Relaxed structures: InAs0.9375Sb0.0625/Al0.625Ga0.375Sb on GaSb(001)

Each layer is strained to the substrate's lattice, and an alloy is one quasirandom cell.

A superlattice of the two layers (Al17As23Ga7In24Sb25), relaxed in r2SCAN:
96
Lattice="8.6394 0 0 0 8.6394 0 0 0 36.8963" pbc="T T T"
In 4.319 0.001 0.788
In 0.002 4.323 0.783
In 4.319 4.319 0.788
In 0.002 8.636 0.777
As 2.161 4.324 2.307
As 6.479 4.324 2.305
As 2.16 8.635 2.305
As 6.481 8.635 2.303
In 2.169 2.159 3.821
In 6.472 2.159 3.819
In 2.162 6.48 3.837
In 6.479 6.48 3.835
As 0 2.16 5.312
As 4.321 2.159 5.354
As 0.001 6.48 5.356
As 4.321 6.48 5.362
In 0.001 0.023 6.848
In 0.001 4.297 6.848
In 4.321 0.002 6.883
In 4.321 4.318 6.883
As 2.143 0.023 8.385
As 6.498 0.023 8.386
As 2.143 4.297 8.385
As 6.498 4.297 8.385
In 2.072 6.479 9.862
In 6.57 6.479 9.862
In 2.157 2.16 9.95
In 6.484 2.16 9.95
As 0.001 2.16 11.478
As 4.321 2.16 11.479
As 0.001 6.48 11.479
Sb 4.321 6.479 11.481
In 0.001 0.005 13.008
In 0.001 4.315 13.007
In 4.321 0.09 13.098
In 4.321 4.229 13.098
As 2.137 0.019 14.574
As 6.504 0.019 14.574
As 2.137 4.3 14.572
As 6.505 4.3 14.573
In 2.136 2.161 16.112
In 6.504 2.161 16.113
In 2.16 6.478 16.072
In 6.48 6.478 16.073
As 4.32 2.161 17.62
As 0.001 6.481 17.621
As 4.32 6.478 17.612
As 0.001 2.159 17.672
Al 0.001 4.33 18.926
Ga 4.319 4.321 18.937
Al 0.001 8.629 18.934
Al 4.319 8.638 18.915
Sb 2.164 4.324 20.474
Sb 6.475 4.324 20.47
Sb 2.165 8.635 20.477
Sb 6.474 8.635 20.473
Al 2.165 2.161 22.022
Al 6.474 2.161 22.017
Al 2.168 6.478 22.03
Al 6.472 6.478 22.025
Sb 4.323 2.159 23.581
Sb 8.636 2.169 23.566
Sb 4.323 6.48 23.588
Sb 8.636 6.471 23.57
Ga 4.325 0.002 25.122
Al 8.636 0.001 25.113
Ga 4.323 4.318 25.117
Ga 8.634 4.319 25.114
Sb 2.158 4.319 26.64
Sb 2.167 0.001 26.651
Sb 6.471 0.001 26.667
Sb 6.479 4.319 26.654
Al 2.162 2.164 28.192
Ga 6.471 2.166 28.196
Al 2.162 6.475 28.191
Ga 6.471 6.474 28.195
Sb 4.324 2.17 29.744
Sb 8.63 2.16 29.732
Sb 4.324 6.47 29.744
Sb 8.63 6.48 29.729
Al 4.326 0.001 31.288
Ga 4.324 4.319 31.289
Al 8.631 4.321 31.281
Al 8.632 8.638 31.283
Sb 2.163 4.321 32.826
Sb 6.473 4.321 32.837
Sb 2.159 8.638 32.831
Sb 6.48 8.638 32.844
Al 2.162 2.162 34.385
Al 6.477 2.162 34.392
Al 2.169 6.478 34.389
Al 6.47 6.478 34.397
Sb 0.002 2.163 35.921
Sb 4.318 2.16 35.923
Sb 0.002 6.476 35.915
Sb 4.318 6.48 35.932
